Relaxed structures from a DFT study of interstitial O near the interface of amorphous Al2O3 on amorphous InGaZnO4

They can include metastable forms and reference structures, such as a clean host or a free molecule. Learned potentials proposed many of the starting structures, and made any amorphous part.

A periodic cell (Al52Ga20In20O159Zn20, charge +1, net moment 1 μB), relaxed in r2SCAN:
271
Lattice="11 0 0 0 11 0 0 0 25.6374" pbc="T T T"
O 7.587 9.485 0.233
O 0.288 9.926 0.249
Ga 8.293 3.747 0.317
In 2.579 3.957 0.5
O 5.706 7.185 0.629
Zn 6.942 0.254 0.676
Zn 3.563 0.545 0.692
Ga 5.705 5.307 1.069
O 8.984 5.325 1.068
In 3.59 7.52 1.08
O 1.406 7.726 1.13
In 9.426 9.098 1.067
O 5.88 3.237 1.17
In 10.964 6.148 1.16
O 3.852 5.39 1.323
O 3.107 2.212 1.64
O 9.08 2.659 1.614
Zn 10.982 2.901 1.648
O 3.361 9.815 1.596
O 0.417 0.981 1.759
Zn 1.486 9.648 1.841
O 0.94 4.474 2.172
O 5.836 0.289 2.342
O 9.671 7.534 2.528
O 8.822 10.589 2.504
Ga 5.816 2.116 2.562
O 6.423 5.573 2.849
Zn 8.47 5.803 2.926
Ga 10.395 0.308 3.118
O 4.344 7.712 3.081
Ga 2.876 2.033 3.436
Zn 8.874 2.864 3.522
O 0.425 9.726 3.492
In 4.311 9.893 3.482
O 1.095 6.718 3.694
O 7.169 2.088 3.827
O 4.625 2.699 3.877
Zn 5.009 4.714 3.953
Ga 1.354 4.875 3.962
Ga 10.77 7.97 3.96
O 2.948 0.375 4.174
O 9.376 4.554 4.231
In 7.433 10.931 4.174
O 1.654 3.007 4.349
Zn 2.917 7.125 4.265
In 6.093 7.35 4.271
O 10.111 1.46 4.526
O 6.06 9.417 4.477
O 3.225 5.192 4.554
O 7.979 6.929 5.002
Zn 1.629 10.186 5.013
O 2.996 8.845 5.115
Ga 5.784 2.436 5.471
O 6.206 4.255 5.501
Zn 0.154 2.913 5.646
O 8.802 10.081 5.553
O 10.719 8.126 5.758
O 0.858 4.892 5.885
In 8.312 5.016 5.933
O 6.71 0.953 5.993
O 5.091 6.826 6.078
In 2.811 4.061 6.358
O 4.179 2.35 6.534
In 9.805 0.524 6.601
In 8.743 8.246 6.628
Zn 0.329 6.527 6.718
O 0.885 10.76 6.719
In 3.949 8.307 6.904
Zn 2.787 0.922 7.025
O 9.771 2.62 7.063
O 1.54 2.529 7.17
Zn 5.683 5.387 7.296
O 4.223 10.407 7.282
O 9.44 6.277 7.367
O 1.819 7.652 7.572
In 6.436 10.839 7.693
O 7.45 4.423 7.755
O 7.056 8.823 7.773
Ga 0.859 9.253 7.818
O 4.03 4.527 8.021
O 8.506 0.411 8.312
In 8.09 2.564 8.488
Ga 4.431 2.709 8.466
O 10.162 8.938 8.469
O 6.079 1.877 8.595
In 0.255 3.09 8.754
Zn 8.508 5.55 8.985
O 4.24 8.325 9.024
O 3.362 1.179 9.057
O 5.994 6.126 9.194
Ga 3.91 10.22 9.172
O 1.986 9.766 9.286
Zn 2.282 7.614 9.537
O 10.966 1.192 9.587
O 9.451 3.873 9.634
In 6.347 8.165 9.616
O 5.69 10.413 9.862
Zn 1.688 0.535 10
O 1.689 3.969 9.973
Ga 10.005 7.941 10.035
Ga 4.723 5.295 10.2
O 8.338 7.099 10.195
In 9.357 0.175 10.33
O 4.606 3.42 10.324
O 0.513 6.985 10.388
Zn 5.997 1.379 10.523
O 7.926 1.701 10.591
O 3.229 6.391 10.695
Ga 2.947 3.082 11.092
O 9.757 9.369 11.251
O 2.193 1.501 11.575
In 9.08 3.045 11.649
In 1.241 5.37 11.555
O 3.435 9.306 11.752
O 5.454 5.892 11.928
Zn 7.5 6.349 11.916
Ga 4.284 7.468 11.896
O 5.949 8.447 11.94
O 5.192 1.211 12.241
O 10.986 3.582 12.249
Zn 5.084 10.302 12.245
O 9.987 1.082 12.464
O 2.828 4.244 12.503
O 8.136 4.654 12.454
Ga 0.705 1.794 12.576
Ga 9.788 8.884 13.029
O 8.302 7.736 13.212
Ga 2.343 8.991 13.212
O 1.406 10.798 13.223
Zn 4.379 4.884 13.372
O 0.568 8.299 13.416
O 0.481 5.63 13.531
O 3.327 7.316 13.452
Ga 5.937 2.006 13.68
O 7.797 2.194 13.766
Ga 6.691 8.433 13.771
O 5.868 3.817 13.981
O 6.26 10.186 14.043
Al 0.058 4.03 14.123
Al 7.726 4.076 14.071
O 0.905 2.45 14.262
O 0.881 10.894 14.434
O 9.488 9.921 14.509
Al 0.619 6.957 14.601
In 9.353 1.054 14.701
O 9.413 3.836 14.841
O 7.425 5.586 15.043
O 2.986 9.248 14.991
O 5.708 7.618 15.214
O 4.122 5.677 15.321
Al 3.64 7.494 15.286
O 5.338 1.438 15.379
O 10.176 7.216 15.552
O 1.97 6.749 15.655
Al 6.199 10.914 15.655
O 3.063 3.359 15.797
Al 5.805 5.69 15.847
Al 1.941 10.304 15.924
Al 1.388 2.476 16.014
O 0.69 4.264 15.956
Al 2.462 5.024 16.046
Al 8.627 6.466 16.04
Al 9.793 8.957 15.978
O 7.856 0.265 16.194
O 2.237 0.961 16.316
O 8.178 8.236 16.345
O 10.515 1.87 16.408
Al 4.589 2.736 16.405
O 0.378 9.591 16.506
Al 9.751 3.53 16.66
O 5.726 4.09 16.776
O 5.496 9.743 16.774
Al 6.505 8.223 16.929
O 8.05 2.773 17.218
O 8.896 5.122 17.185
O 3.911 7.662 17.252
O 6.618 6.401 17.371
Al 7.26 4.284 17.631
O 2.678 10.081 17.663
Al 7.901 1.108 17.753
O 2.485 5.204 17.819
O 4.275 1.925 17.93
Al 4.185 9.286 17.864
O 1.51 2.586 18.032
Al 2.607 1.078 18.167
Al 0.906 9.535 18.226
Al 2.724 6.855 18.339
O 10.291 3.494 18.473
O 6.477 0.514 18.63
O 1.354 7.896 18.607
Al 10.878 1.789 18.669
Al 1.148 4.299 18.655
O 6.737 8.508 18.706
O 0.884 0.219 18.843
O 9.324 0.802 18.754
O 10.189 9.079 18.751
O 0.093 5.718 18.915
Al 7.187 6.786 19.144
Al 9.433 5.016 19.236
O 7.458 4.707 19.331
O 8.919 6.802 19.34
Al 10.664 7.402 19.341
Al 5.112 1.494 19.472
O 4.53 9.327 19.63
Al 9.449 10.329 19.729
Al 6.366 9.961 19.807
O 3.321 0.858 19.881
O 3.473 6.719 19.936
O 1.894 4.234 20.339
O 5.949 6.374 20.344
O 0.45 1.938 20.453
O 5.984 2.78 20.452
O 7.958 10.205 20.548
Al 0.965 0.221 20.752
Al 6.149 4.606 20.788
Al 4.844 7.744 20.754
O 2.021 9.746 20.832
O 5.545 0.334 20.874
O 9.77 4.681 20.963
Al 3.733 10.44 20.965
Al 2.959 5.468 21.063
O 0.078 7.452 21.06
O 10.415 10.445 21.143
Al 1.314 3.005 21.493
O 6.199 8.762 21.451
O 4.385 4.562 21.627
Al 6.594 1.64 21.823
Al 1.644 8.169 21.792
Al 0.061 5.759 21.852
O 3.608 8.279 21.996
O 1.844 6.284 22.157
Al 7.575 9.604 22.165
O 8.259 2.328 22.254
O 7.181 4.85 22.297
Al 8.854 4.179 22.403
O 2.709 2.46 22.501
O 1.017 0.49 22.554
O 0.473 3.995 22.652
O 3.859 10.928 22.768
Al 4.154 3.376 22.923
Al 10.605 10.261 22.913
O 6.968 0.096 23.013
O 9.057 9.079 23.006
O 5.612 2.393 23.128
O 9.784 5.923 23.118
Al 2.482 0.871 23.331
O 0.77 8.875 23.287
O 5.024 6.45 23.548
Al 4.149 7.922 23.627
Al 6.576 5.769 23.7
Al 9.284 7.46 23.774
Al 5.34 10.836 23.754
Al 8.713 1.727 23.879
O 10.005 0.538 24.208
O 9.32 3.532 24.199
O 7.579 7.172 24.186
O 5.371 9.127 24.247
Al 0.101 3.949 24.342
O 4.069 3.489 24.688
O 2.838 8.056 24.763
O 2.156 0.549 24.988
Al 5.722 2.654 25.02
Al 1.056 8.405 25.022
O 6.695 4.612 25.081
O 5.198 0.821 25.235
O 7.507 1.954 25.18
O 1.009 5.164 25.211
O 10.276 7.675 25.235
Al 6.572 8.233 25.203
O 0.588 2.59 25.355
Al 0.453 0.76 25.527

A periodic cell (Al52Ga20In20O159Zn20, charge -1, net moment 1 μB), relaxed in r2SCAN:
271
Lattice="11 0 0 0 11 0 0 0 25.6374" pbc="T T T"
O 7.57 9.439 0.228
O 0.293 9.892 0.211
Ga 8.301 3.748 0.298
In 2.555 3.916 0.465
Zn 6.932 0.215 0.661
Zn 3.55 0.536 0.703
O 5.701 7.145 0.685
In 9.426 9.058 1.035
Ga 5.664 5.24 1.069
O 8.925 5.335 1.092
In 10.92 6.117 1.127
In 3.542 7.468 1.107
O 1.368 7.692 1.112
O 5.802 3.174 1.161
O 3.813 5.351 1.276
O 9.13 2.655 1.539
O 3.038 2.196 1.65
Zn 0.031 2.87 1.643
O 3.364 9.779 1.563
O 0.412 0.943 1.707
Zn 1.491 9.624 1.815
O 0.926 4.489 2.169
O 5.806 0.235 2.327
O 8.833 10.54 2.446
O 9.725 7.509 2.511
Ga 5.816 2.074 2.575
O 6.367 5.442 2.843
Zn 8.49 5.793 2.988
Ga 10.408 0.242 3.067
O 4.234 7.672 3.103
Zn 8.883 2.842 3.445
Ga 2.811 2.016 3.455
O 0.483 9.714 3.498
In 4.281 9.847 3.47
O 7.232 2.007 3.728
O 1.238 6.79 3.733
O 4.596 2.604 3.887
Ga 1.418 4.929 3.925
Ga 10.841 7.955 3.926
Zn 5.013 4.605 4.028
O 2.884 0.319 4.09
In 6.045 7.233 4.122
In 7.364 10.884 4.092
O 9.414 4.497 4.216
O 10.176 1.466 4.397
O 1.627 3.039 4.385
O 6.055 9.292 4.41
O 3.245 5.148 4.577
Zn 3.013 7.116 4.574
O 7.928 6.763 4.848
Zn 1.685 10.122 5.083
O 3.148 8.891 5.296
O 8.76 10.113 5.457
Ga 5.557 2.322 5.575
Zn 10.962 3.177 5.587
O 6.159 4.082 5.569
O 10.606 8.145 5.703
O 0.834 5.007 5.83
O 6.446 0.79 5.852
In 8.281 4.816 5.954
O 5.047 6.746 5.975
In 9.771 0.682 6.355
In 2.675 4.061 6.388
In 8.57 8.202 6.387
O 3.93 2.297 6.553
O 9.346 2.847 6.662
Zn 0.218 6.58 6.745
O 0.824 10.787 6.72
In 4.583 8.549 6.862
Zn 2.477 1.011 7.147
O 1.209 2.621 7.181
Zn 5.601 5.384 7.33
O 9.319 6.331 7.275
O 6.767 8.723 7.437
O 4.319 10.576 7.409
O 1.551 7.675 7.664
In 6.493 10.909 7.734
O 7.361 4.544 7.84
Ga 0.731 9.308 7.901
O 8.536 0.614 8.018
O 3.95 4.495 7.987
O 6.022 1.931 8.536
Ga 4.319 2.703 8.507
In 8.052 2.667 8.459
O 10.036 9.113 8.649
In 0.32 3.073 9.003
Zn 8.576 5.604 8.964
O 4.285 8.476 9.033
O 3.081 1.315 9.059
O 5.852 6.176 9.204
Ga 3.769 10.327 9.196
O 1.909 9.832 9.315
Zn 2.325 7.582 9.436
O 9.482 3.89 9.549
In 6.401 8.134 9.646
O 7.09 10.094 9.717
O 10.757 1.196 9.769
In 9.082 10.916 9.978
O 1.825 3.946 10.053
Zn 1.466 0.479 10.203
O 8.362 7.081 10.223
Ga 10.027 7.975 10.169
Ga 4.716 5.312 10.339
O 4.594 3.412 10.355
O 0.515 6.971 10.416
O 5.125 10.902 10.351
O 7.93 1.719 10.533
Zn 5.975 1.696 10.677
O 3.231 6.472 10.723
Ga 2.951 2.971 11.251
O 9.852 9.447 11.334
In 9.213 2.894 11.629
In 1.307 5.413 11.608
O 2.124 1.406 11.727
Ga 4.201 7.613 11.942
O 5.844 8.528 11.934
O 3.296 9.383 11.908
O 5.471 5.951 11.974
Zn 7.541 6.31 11.978
O 10.98 3.755 12.128
Zn 4.913 10.524 12.327
O 5.051 1.53 12.408
O 8.156 4.556 12.392
O 2.895 4.264 12.527
O 10.086 1.228 12.849
Ga 0.928 1.29 13.114
Ga 9.777 8.948 13.101
O 8.254 7.811 13.178
Zn 4.31 5.102 13.423
Ga 2.22 9.104 13.362
O 3.307 7.267 13.504
O 0.515 8.242 13.485
O 0.655 5.583 13.705
Ga 6.619 8.507 13.699
Ga 5.851 2.245 13.836
O 7.703 2.282 13.875
Al 0.034 3.98 13.886
O 6.179 10.269 14.013
O 1.462 10.757 13.958
Al 7.845 4.122 14.068
O 5.881 4.085 14.174
O 1.048 2.628 14.349
O 9.476 9.961 14.583
Al 0.621 6.953 14.725
In 9.245 1.101 14.809
O 9.526 3.837 14.832
O 7.572 5.617 15.043
O 3.06 9.202 15.104
O 5.728 7.621 15.164
Al 3.675 7.498 15.329
O 4.129 5.701 15.415
O 5.298 1.503 15.463
Al 6.151 10.953 15.641
Al 5.869 5.502 15.682
O 10.178 7.233 15.678
Al 1.921 10.431 15.686
O 1.983 6.773 15.785
O 3.067 3.403 15.899
Al 9.8 8.992 16.041
Al 1.398 2.526 16.125
Al 2.489 5.061 16.148
O 7.795 0.297 16.218
Al 8.599 6.523 16.179
O 2.241 0.995 16.33
O 10.538 1.871 16.433
O 0.706 4.263 16.417
O 8.164 8.299 16.386
O 0.435 9.668 16.405
Al 4.559 2.755 16.523
Al 9.864 3.575 16.683
O 5.741 4.065 16.844
O 5.503 9.764 16.762
Al 6.457 8.193 16.877
O 8.08 2.777 17.221
O 8.941 5.106 17.23
O 6.72 6.366 17.305
O 3.995 7.679 17.305
Al 7.295 4.285 17.639
O 2.711 10.145 17.71
Al 7.882 1.129 17.777
O 2.6 5.219 17.914
Al 4.197 9.326 17.857
O 4.253 1.909 18.009
O 1.523 2.523 18.128
Al 0.962 9.557 18.111
Al 2.6 1.021 18.193
Al 2.764 6.891 18.345
O 10.278 3.465 18.544
Al 1.123 4.31 18.506
O 1.375 7.924 18.572
O 10.189 9.07 18.61
O 6.468 0.514 18.659
Al 10.875 1.776 18.716
O 6.687 8.476 18.685
O 9.31 0.787 18.76
O 0.851 0.176 18.871
O 0.093 5.733 18.871
Al 7.184 6.776 19.114
Al 9.448 5.019 19.217
O 7.456 4.704 19.343
O 8.919 6.816 19.324
Al 10.684 7.411 19.279
Al 5.097 1.475 19.52
O 4.54 9.336 19.646
Al 9.475 10.284 19.676
Al 6.371 9.943 19.786
O 3.304 0.839 19.947
O 3.456 6.756 19.971
O 1.839 4.245 20.307
O 5.942 6.364 20.328
O 0.418 1.878 20.505
O 5.979 2.772 20.47
O 7.98 10.139 20.51
Al 4.846 7.741 20.749
Al 0.969 0.168 20.754
Al 6.148 4.601 20.773
O 5.568 0.319 20.902
O 9.756 4.69 20.949
O 2.037 9.707 20.857
Al 2.932 5.447 21.023
O 0.092 7.438 21.009
Al 3.731 10.406 20.983
O 10.421 10.363 21.117
Al 1.303 3.005 21.447
O 6.203 8.74 21.465
O 4.365 4.551 21.611
Al 6.592 1.628 21.829
Al 0.057 5.747 21.811
Al 1.653 8.133 21.774
O 3.626 8.258 22.019
Al 7.583 9.587 22.141
O 1.836 6.26 22.152
O 8.257 2.312 22.253
O 7.174 4.831 22.297
Al 8.856 4.17 22.385
O 2.686 2.438 22.482
O 1.012 0.412 22.569
O 0.45 3.969 22.627
O 3.863 10.907 22.778
Al 4.138 3.351 22.898
Al 10.604 10.208 22.894
O 6.982 0.069 23.021
O 9.047 9.048 23.001
O 5.604 2.378 23.125
O 9.782 5.907 23.095
Al 2.477 0.848 23.317
O 0.754 8.81 23.274
O 5.014 6.403 23.603
Al 4.142 7.878 23.643
Al 6.567 5.725 23.709
Al 9.265 7.43 23.758
Al 5.343 10.788 23.754
Al 8.698 1.698 23.876
O 9.993 0.51 24.193
O 9.309 3.519 24.193
O 7.569 7.125 24.201
Al 0.093 3.919 24.314
O 5.362 9.084 24.262
O 4.046 3.449 24.666
O 2.828 8.011 24.77
O 2.164 0.535 24.978
Al 5.703 2.613 25.014
Al 1.048 8.362 25.006
O 6.68 4.564 25.089
O 5.189 0.782 25.227
O 7.492 1.923 25.177
O 0.979 5.14 25.192
O 10.254 7.641 25.217
Al 6.551 8.177 25.223
O 0.601 2.568 25.322
Al 0.45 0.729 25.492

A periodic cell (Al52Ga20In20O159Zn20), relaxed in r2SCAN:
271
Lattice="11 0 0 0 11 0 0 0 25.6374" pbc="T T T"
O 7.59 9.483 0.234
Ga 8.293 3.745 0.318
O 0.293 9.927 0.252
In 2.577 3.955 0.496
O 5.718 7.185 0.64
Zn 6.93 0.248 0.659
Zn 3.568 0.541 0.691
Ga 5.707 5.304 1.074
O 8.987 5.321 1.074
In 3.596 7.518 1.072
O 1.409 7.723 1.123
In 9.429 9.097 1.072
O 5.88 3.231 1.17
In 10.965 6.147 1.158
O 3.853 5.391 1.308
O 3.107 2.21 1.629
O 9.078 2.654 1.612
Zn 10.979 2.898 1.649
O 3.373 9.8 1.581
O 0.419 0.981 1.76
Zn 1.499 9.642 1.838
O 0.942 4.469 2.166
O 5.827 0.283 2.318
O 9.683 7.526 2.528
O 8.844 10.572 2.522
Ga 5.835 2.104 2.56
O 6.43 5.558 2.851
Zn 8.479 5.793 2.939
Ga 10.417 0.297 3.131
O 4.361 7.703 3.074
Ga 2.891 2.023 3.426
Zn 8.885 2.845 3.527
O 0.447 9.715 3.491
In 4.34 9.882 3.465
O 1.119 6.713 3.678
O 7.185 2.058 3.823
O 4.64 2.685 3.872
Zn 5.034 4.696 3.973
Ga 1.369 4.867 3.951
Ga 10.79 7.958 3.956
O 2.961 0.355 4.136
O 9.382 4.537 4.232
In 7.472 10.917 4.202
O 1.666 2.996 4.336
Zn 2.939 7.114 4.265
In 6.107 7.335 4.275
O 6.096 9.401 4.445
O 10.121 1.45 4.531
O 3.241 5.179 4.537
O 7.993 6.907 5.003
Zn 1.66 10.171 5.008
O 3.029 8.832 5.111
Ga 5.783 2.409 5.479
O 6.23 4.221 5.507
Zn 0.151 2.904 5.634
O 8.836 10.085 5.589
O 10.732 8.103 5.75
O 0.867 4.882 5.862
In 8.326 4.991 5.946
O 6.695 0.918 5.988
O 5.105 6.806 6.077
In 2.815 4.034 6.336
O 4.178 2.32 6.521
In 8.762 8.232 6.639
In 9.842 0.518 6.666
Zn 0.348 6.511 6.72
O 0.914 10.738 6.708
In 3.966 8.289 6.914
Zn 2.794 0.903 7.035
O 9.755 2.632 7.049
O 1.533 2.515 7.147
Zn 5.689 5.384 7.328
O 4.232 10.383 7.283
O 9.465 6.253 7.362
O 1.837 7.634 7.564
In 6.448 10.82 7.705
O 7.457 4.432 7.777
O 7.063 8.793 7.774
Ga 0.877 9.235 7.816
O 4.028 4.508 7.975
O 8.494 0.407 8.326
O 10.174 8.914 8.444
In 8.097 2.565 8.51
Ga 4.44 2.711 8.462
O 6.087 1.881 8.595
In 0.268 3.084 8.746
O 3.376 1.17 9.031
Zn 8.55 5.536 8.996
O 4.247 8.314 9.03
O 5.978 6.122 9.22
Ga 3.919 10.206 9.183
O 1.993 9.749 9.28
O 10.971 1.116 9.41
Zn 2.288 7.599 9.54
O 9.481 3.859 9.643
In 6.354 8.161 9.639
O 5.714 10.407 9.83
O 1.691 4.009 9.939
Zn 1.684 0.531 9.969
Ga 10.003 7.938 10.028
O 8.343 7.078 10.19
O 4.603 3.441 10.31
Ga 4.74 5.312 10.274
In 9.392 0.195 10.352
O 0.509 6.969 10.36
Zn 6.025 1.353 10.52
O 7.948 1.72 10.597
O 3.234 6.403 10.722
Ga 2.935 3.115 11.064
O 9.717 9.356 11.232
O 2.203 1.531 11.491
In 1.232 5.369 11.56
In 9.142 3.024 11.681
O 3.435 9.35 11.74
Zn 7.505 6.323 11.93
Ga 4.253 7.507 11.932
O 5.935 8.463 11.944
O 5.452 5.911 11.979
O 5.257 1.206 12.248
O 0.045 3.549 12.266
Zn 5.058 10.312 12.306
O 10.043 1.054 12.383
O 2.845 4.248 12.496
O 8.158 4.63 12.456
Ga 0.808 1.662 12.656
Ga 9.78 8.877 13.017
O 8.287 7.701 13.19
Ga 2.279 9.142 13.202
O 0.547 8.29 13.339
O 1.514 10.917 13.259
Zn 4.401 4.841 13.391
O 0.5 5.626 13.53
O 3.267 7.396 13.455
Ga 6.031 1.964 13.694
O 7.896 2.169 13.808
Ga 6.703 8.436 13.772
O 5.909 3.775 13.958
Al 0.064 4.028 14.12
Al 7.749 4.067 14.083
O 6.24 10.182 14.063
O 0.833 2.421 14.309
O 9.285 9.853 14.481
O 0.684 10.762 14.454
Al 0.634 6.987 14.556
In 9.502 0.967 14.698
O 9.425 3.917 14.868
O 2.918 9.28 15.018
O 7.401 5.58 15.054
O 5.709 7.628 15.223
O 4.105 5.702 15.289
Al 3.588 7.537 15.269
O 5.376 1.437 15.39
O 10.173 7.229 15.492
O 1.945 6.761 15.66
Al 6.226 10.908 15.679
O 3.066 3.372 15.781
Al 1.804 10.38 15.84
Al 5.778 5.721 15.853
Al 9.736 8.951 15.947
Al 1.385 2.494 16.036
O 0.705 4.272 15.961
Al 2.455 5.038 16.037
Al 8.656 6.443 15.991
O 7.882 0.251 16.223
O 2.235 0.987 16.33
Al 4.588 2.733 16.391
O 8.17 8.178 16.381
O 10.505 1.888 16.465
O 0.276 9.625 16.536
Al 9.727 3.544 16.671
O 5.703 4.103 16.759
O 5.495 9.747 16.791
Al 6.487 8.21 16.944
O 8.028 2.804 17.225
O 8.883 5.151 17.201
O 3.886 7.681 17.239
O 6.554 6.39 17.408
Al 7.231 4.324 17.625
O 2.626 10.104 17.664
Al 7.9 1.133 17.752
O 2.479 5.22 17.814
Al 4.136 9.316 17.831
O 4.27 1.934 17.924
O 1.509 2.604 18.048
Al 2.597 1.076 18.155
Al 0.878 9.554 18.219
Al 2.702 6.875 18.324
O 10.284 3.519 18.479
O 6.473 0.534 18.631
O 1.333 7.912 18.608
Al 10.867 1.807 18.657
Al 1.141 4.316 18.652
O 6.737 8.512 18.72
O 9.305 0.838 18.781
O 10.179 9.093 18.807
O 0.854 0.233 18.86
O 0.088 5.736 18.934
Al 9.425 5.03 19.24
Al 7.179 6.792 19.154
O 7.443 4.717 19.337
O 8.908 6.807 19.374
Al 10.65 7.42 19.359
Al 5.103 1.509 19.463
O 4.515 9.345 19.61
Al 9.438 10.36 19.742
Al 6.356 9.977 19.789
O 3.31 0.876 19.877
O 3.463 6.734 19.922
O 1.893 4.25 20.339
O 5.94 6.388 20.361
O 0.439 1.957 20.461
O 5.972 2.792 20.455
O 7.941 10.223 20.55
Al 4.831 7.764 20.731
Al 0.947 0.238 20.756
Al 6.144 4.617 20.787
O 2.012 9.764 20.848
O 5.532 0.347 20.87
Al 3.724 10.46 20.95
O 9.765 4.684 20.969
Al 2.957 5.485 21.055
O 0.071 7.462 21.078
O 10.393 10.475 21.164
Al 1.317 3.018 21.487
O 6.178 8.779 21.453
O 4.379 4.577 21.63
Al 6.585 1.645 21.816
Al 1.64 8.179 21.794
Al 0.059 5.763 21.853
O 3.601 8.271 21.992
O 1.842 6.291 22.158
Al 7.564 9.609 22.158
O 8.252 2.33 22.254
O 7.177 4.853 22.301
Al 8.847 4.178 22.401
O 2.71 2.465 22.499
O 1.008 0.501 22.565
O 0.478 4.002 22.654
O 3.852 10.929 22.763
Al 4.152 3.385 22.919
Al 10.598 10.27 22.92
O 6.962 0.101 23.011
O 9.046 9.082 23.007
O 5.61 2.403 23.125
O 9.785 5.924 23.126
Al 2.48 0.876 23.329
O 0.764 8.884 23.293
O 5.021 6.446 23.578
Al 4.148 7.919 23.62
Al 6.574 5.768 23.704
Al 5.333 10.832 23.744
Al 9.283 7.464 23.771
Al 8.707 1.726 23.876
O 9.996 0.538 24.219
O 9.318 3.53 24.197
O 7.579 7.171 24.187
O 5.369 9.126 24.248
Al 0.098 3.951 24.34
O 4.067 3.491 24.686
O 2.838 8.059 24.757
O 2.158 0.553 24.988
Al 5.718 2.655 25.017
Al 1.056 8.407 25.021
O 6.698 4.611 25.085
O 5.193 0.821 25.221
O 7.502 1.952 25.178
O 1.007 5.165 25.209
O 10.273 7.679 25.235
Al 6.573 8.231 25.202
O 0.586 2.592 25.354
Al 0.454 0.76 25.529
